Relaxed structures: P42/mnm MgF2(100) on P63/mmc MoTe2(0001)

4 cells of MgF2(100) on 5 of MoTe2(0001), with [001] along [1-100]; the film is strained by +1.5% and −3.4% in the plane and +1.6% along its normal. The learned potential PET-MAD placed the film on the substrate, for up to three pairs of terminations. DFT then relaxed up to 6 Å on each side of the interface, with the rest of the substrate held and the rest of the film rigid, and the same atoms of each slab alone.

The strained slab of P42/mnm MgF2(100) alone (64 F and 32 Mg atoms), relaxed in r2SCAN+rVV10:
96
Lattice="0 6.1415 0 -8.8645 -3.0708 0 0 0 32" pbc="T T F"
F -7.252 0.47 6.854
F -2.82 0.47 6.854
F -7.252 3.541 6.854
F -2.819 3.541 6.854
Mg -6.605 -1.065 7.786
Mg -6.605 2.006 7.786
Mg -2.173 2.006 7.785
Mg -2.173 5.077 7.785
F -5.532 0.47 8.613
F -1.099 0.471 8.613
F -5.532 3.541 8.613
F -1.1 3.541 8.613
F -7.8 -1.065 9.312
F -3.367 -1.065 9.312
F -7.799 2.006 9.312
F -3.367 2.006 9.312
Mg -8.757 -2.6 10.153
Mg -8.757 0.471 10.153
Mg -4.325 0.471 10.153
Mg -4.325 3.541 10.153
F -5.256 -1.065 11.023
F -5.257 2.006 11.023
F -0.824 2.006 11.024
F -0.824 5.077 11.024
F -7.471 0.471 11.632
F -3.038 0.471 11.632
F -7.471 3.542 11.632
F -3.038 3.542 11.632
Mg -6.546 -1.064 12.506
Mg -6.546 2.007 12.506
Mg -2.114 2.007 12.506
Mg -2.114 5.077 12.506
F -5.644 0.468 13.393
F -1.212 0.468 13.393
F -5.644 3.539 13.393
F -1.212 3.539 13.393
F -7.861 -1.064 13.948
F -3.428 -1.064 13.948
F -7.861 2.007 13.948
F -3.428 2.007 13.948
Mg -8.763 -2.597 14.834
Mg -8.763 0.474 14.834
Mg -4.33 0.474 14.834
Mg -4.33 3.544 14.834
F -5.233 -1.06 15.722
F -5.233 2.011 15.722
F -0.801 2.011 15.722
F -0.801 5.082 15.722
F -7.449 0.473 16.277
F -3.017 0.473 16.277
F -7.449 3.544 16.277
F -3.017 3.544 16.277
Mg -6.546 -1.064 17.165
Mg -6.546 2.007 17.165
Mg -2.114 2.007 17.165
Mg -2.114 5.077 17.165
F -5.644 0.468 18.051
F -1.212 0.468 18.051
F -5.644 3.539 18.051
F -1.212 3.539 18.051
F -7.861 -1.064 18.607
F -3.428 -1.064 18.607
F -7.861 2.007 18.607
F -3.428 2.007 18.607
Mg -8.763 -2.597 19.493
Mg -8.763 0.474 19.493
Mg -4.33 0.474 19.493
Mg -4.33 3.544 19.493
F -5.255 -1.063 20.367
F -5.255 2.008 20.367
F -0.823 2.008 20.367
F -0.823 5.079 20.367
F -7.476 0.472 20.974
F -3.044 0.472 20.974
F -7.476 3.543 20.974
F -3.044 3.543 20.974
Mg -6.545 -1.063 21.839
Mg -6.545 2.007 21.839
Mg -2.112 2.007 21.839
Mg -2.112 5.078 21.839
F -5.586 0.472 22.687
F -1.154 0.472 22.687
F -5.586 3.542 22.687
F -1.154 3.543 22.687
F -7.75 -1.062 23.385
F -3.318 -1.062 23.385
F -7.75 2.009 23.385
F -3.318 2.009 23.385
Mg -8.821 -2.599 24.213
Mg -8.821 0.472 24.213
Mg -4.389 0.472 24.213
Mg -4.389 3.542 24.213
F -5.024 -1.064 25.162
F -5.024 2.006 25.162
F -0.592 2.006 25.162
F -0.592 5.077 25.162
